Relaxed structures: Cmce KO(010) on Fm-3m CaSe(100)

2 cells of KO(010) on 5 of CaSe(100), with [10-1] along [01-3]; the film is strained by +3.0% and −0.7% in the plane and −1.3% along its normal. The learned potential PET-MAD placed the film on the substrate, for up to three pairs of terminations. DFT then relaxed up to 6 Å on each side of the interface, with the rest of the substrate held and the rest of the film rigid, and the same atoms of each slab alone.

The interface (35 Ca, 48 K, 48 O and 35 Se atoms), relaxed in r2SCAN+rVV10:
166
Lattice="4.1864 8.3727 0 -8.3727 4.1864 0 0 0 51.84" pbc="T T F"
Se -2.093 2.092 6.699
Se -6.279 6.279 6.699
Se -2.093 6.279 6.699
Se 2.094 6.279 6.699
Se -2.093 10.465 6.699
Ca -8.372 4.185 6.811
Ca -4.186 4.185 6.811
Ca 0.001 4.185 6.811
Ca -4.186 8.372 6.811
Ca 0.001 8.372 6.811
Ca -2.093 2.093 9.664
Se -4.188 4.186 9.706
Se -0.002 4.186 9.706
Ca -6.279 6.279 9.664
Ca -2.093 6.279 9.664
Ca 2.094 6.279 9.664
Se -4.188 8.372 9.706
Se -0.002 8.372 9.706
Se 4.185 8.372 9.706
Ca -2.093 10.466 9.664
Ca 0 0 12.643
Se -2.093 2.093 12.643
Ca -4.186 4.186 12.643
Ca 0 4.186 12.643
Se -6.279 6.279 12.643
Se -2.093 6.28 12.643
Se 2.093 6.279 12.643
Ca -4.186 8.373 12.643
Ca 0 8.373 12.643
Se -2.093 10.466 12.643
Se 0 0 15.603
Ca -2.093 2.093 15.603
Se -4.186 4.186 15.603
Se 0 4.186 15.603
Ca -6.279 6.279 15.603
Ca -2.093 6.28 15.603
Ca 2.093 6.279 15.603
Se -4.186 8.373 15.603
Se 0 8.373 15.603
Ca -2.093 10.466 15.603
Ca 0 0 18.564
Se -2.093 2.093 18.564
Ca -4.186 4.186 18.564
Ca 0 4.186 18.564
Se -6.279 6.279 18.564
Se -2.093 6.28 18.564
Se 2.093 6.279 18.564
Ca -4.186 8.373 18.564
Ca 0 8.373 18.564
Se -2.093 10.466 18.564
Se -4.172 4.215 21.38
Ca -2.04 2.069 21.511
Ca -6.35 6.305 21.541
Ca 2.098 6.284 21.491
Ca -2.068 6.352 21.546
Ca -2.103 10.431 21.518
Se -4.165 12.531 21.544
Se -0.027 4.226 21.55
Se -4.208 8.352 21.576
Se 0.021 8.391 21.557
Ca -4.191 4.297 24.069
Se -1.978 2.159 24.429
Se 2.079 6.265 24.364
Se -1.9 10.506 24.446
Ca -0.117 4.399 24.608
Se -6.359 6.17 24.562
Ca 0.156 8.44 24.649
Se -2.198 6.372 24.669
Ca -4.4 8.213 24.653
Ca -4.103 12.338 24.672
K -3.537 2.992 26.878
O -0.194 4.712 27.026
O 0.414 8.754 26.961
O -4.012 12.067 26.971
K 0.006 2.266 27.066
O -4.541 8.028 27.068
K -2.284 9.215 27.142
K 2.281 5.773 27.293
O -1.313 4.304 27.944
O -5.584 7.456 27.985
K -3.403 6.107 28.17
O -3.688 11.207 28.157
K -6.344 4.864 28.33
O 0.115 9.405 28.273
K -0.465 6.844 28.447
K 2.508 8.391 28.614
K 0.794 3.954 29.624
K -4.479 9.155 29.684
K -2.38 2.933 29.811
K -1.544 10.356 29.879
O -0.121 1.494 30.125
O -4.577 4.351 30.12
O 1.623 6.443 30.138
O -2.276 7.749 30.13
O -0.449 2.264 31.379
O -4.319 3.568 31.378
O 1.96 5.661 31.378
O -2.542 8.544 31.379
K -6.569 5.007 31.838
K -3.43 6.055 31.829
K -0.29 7.101 31.838
K 2.85 8.149 31.829
K -2.386 2.915 33.088
K 0.757 3.959 33.08
K -4.479 9.195 33.088
K -1.336 10.238 33.08
O -1.498 5.403 33.538
O -5.362 6.708 33.538
O 0.917 8.801 33.538
O -3.591 11.682 33.538
O -1.18 4.614 34.788
O -5.682 7.497 34.789
O 0.597 9.59 34.789
O -3.273 10.894 34.788
K -6.569 5.009 35.239
K -3.429 6.054 35.248
K -0.29 7.102 35.239
K 2.85 8.147 35.248
K -2.383 2.912 36.49
K 0.754 3.962 36.498
K -4.476 9.192 36.49
K -1.339 10.241 36.498
O -0.129 1.475 36.948
O -4.637 4.356 36.948
O 1.642 6.449 36.948
O -2.223 7.755 36.948
O -0.449 2.264 38.199
O -4.319 3.568 38.198
O 1.96 5.661 38.198
O -2.542 8.544 38.199
K -3.43 6.055 38.649
K 2.85 8.149 38.649
K -6.569 5.007 38.658
K -0.29 7.101 38.658
K -2.386 2.915 39.908
K 0.757 3.959 39.9
K -4.479 9.195 39.908
K -1.336 10.238 39.9
O -1.498 5.403 40.358
O -5.362 6.708 40.358
O 0.917 8.801 40.358
O -3.591 11.682 40.358
O -1.207 4.599 41.603
O -5.668 7.51 41.602
O 0.612 9.603 41.602
O -3.3 10.879 41.603
K -6.63 5.031 41.942
K -0.351 7.124 41.942
K -3.462 6.007 41.959
K 2.817 8.1 41.959
K -2.381 3.062 43.392
K 0.843 3.854 43.386
K -4.474 9.342 43.392
K -1.25 10.134 43.386
O -0.306 1.312 43.638
O -4.831 4.406 43.637
O 1.448 6.499 43.637
O -2.399 7.592 43.638
O -0.275 2.046 44.961
O -4.364 3.844 44.959
O 1.915 5.937 44.959
O -2.368 8.326 44.961
K -6.939 4.251 45.161
K -0.66 6.344 45.161
K -4.188 6.455 45.158
K 2.091 8.548 45.158

The strained slab of Cmce KO(010) alone (48 K and 48 O atoms), relaxed in r2SCAN+rVV10:
96
Lattice="4.1864 8.3727 0 -8.3727 4.1864 0 0 0 32" pbc="T T F"
K -3.081 3.291 6.688
K 0.419 3.264 6.682
K -1.672 9.54 6.683
K -5.17 9.57 6.685
O -1.324 5.203 6.901
O -5.402 6.973 6.903
O 0.879 9.065 6.903
O -3.412 11.482 6.901
O -1.331 4.453 8.209
O -5.864 7.564 8.21
O 0.417 9.655 8.211
O -3.422 10.732 8.209
K -6.488 4.926 8.472
K -3.42 6.185 8.469
K -0.208 7.017 8.471
K 2.861 8.277 8.468
K -2.402 2.881 9.898
K 0.717 3.988 9.915
K -4.495 9.161 9.898
K -1.375 10.266 9.915
O -0.142 1.465 10.272
O -4.61 4.382 10.271
O 1.669 6.475 10.272
O -2.236 7.745 10.273
O -0.436 2.274 11.511
O -4.306 3.577 11.511
O 1.973 5.67 11.511
O -2.529 8.553 11.511
K -6.556 5.017 11.971
K -3.417 6.065 11.961
K -0.276 7.11 11.971
K 2.863 8.158 11.961
K -2.373 2.925 13.22
K 0.77 3.968 13.212
K -4.466 9.204 13.22
K -1.323 10.248 13.212
O -1.484 5.412 13.67
O -5.349 6.717 13.67
O 0.93 8.811 13.67
O -3.578 11.691 13.67
O -1.166 4.624 14.92
O -5.669 7.506 14.921
O 0.61 9.6 14.921
O -3.26 10.903 14.92
K -6.556 5.018 15.371
K -3.416 6.063 15.38
K -0.277 7.111 15.371
K 2.863 8.157 15.38
K -2.37 2.921 16.622
K 0.767 3.971 16.63
K -4.463 9.201 16.622
K -1.326 10.251 16.63
O -0.116 1.485 17.08
O -4.624 4.365 17.08
O 1.655 6.459 17.08
O -2.209 7.764 17.08
O -0.436 2.274 18.331
O -4.306 3.577 18.33
O 1.973 5.67 18.33
O -2.529 8.553 18.331
K -6.556 5.017 18.791
K -3.417 6.065 18.781
K -0.276 7.11 18.791
K 2.863 8.158 18.781
K -2.373 2.925 20.04
K 0.77 3.968 20.032
K -4.466 9.204 20.04
K -1.323 10.248 20.032
O -1.484 5.412 20.49
O -5.349 6.717 20.49
O 0.93 8.811 20.49
O -3.578 11.691 20.49
O -1.194 4.609 21.735
O -5.654 7.519 21.735
O 0.625 9.612 21.735
O -3.287 10.888 21.735
K -6.617 5.04 22.074
K -3.449 6.016 22.091
K -0.338 7.134 22.074
K 2.83 8.109 22.091
K -2.368 3.071 23.524
K 0.856 3.864 23.518
K -4.461 9.351 23.524
K -1.237 10.143 23.518
O -0.293 1.322 23.77
O -4.818 4.415 23.77
O 1.462 6.508 23.77
O -2.386 7.601 23.77
O -0.262 2.056 25.093
O -4.351 3.853 25.092
O 1.928 5.947 25.092
O -2.355 8.335 25.093
K -6.926 4.26 25.294
K -0.647 6.353 25.294
K -4.175 6.464 25.29
K 2.104 8.558 25.29
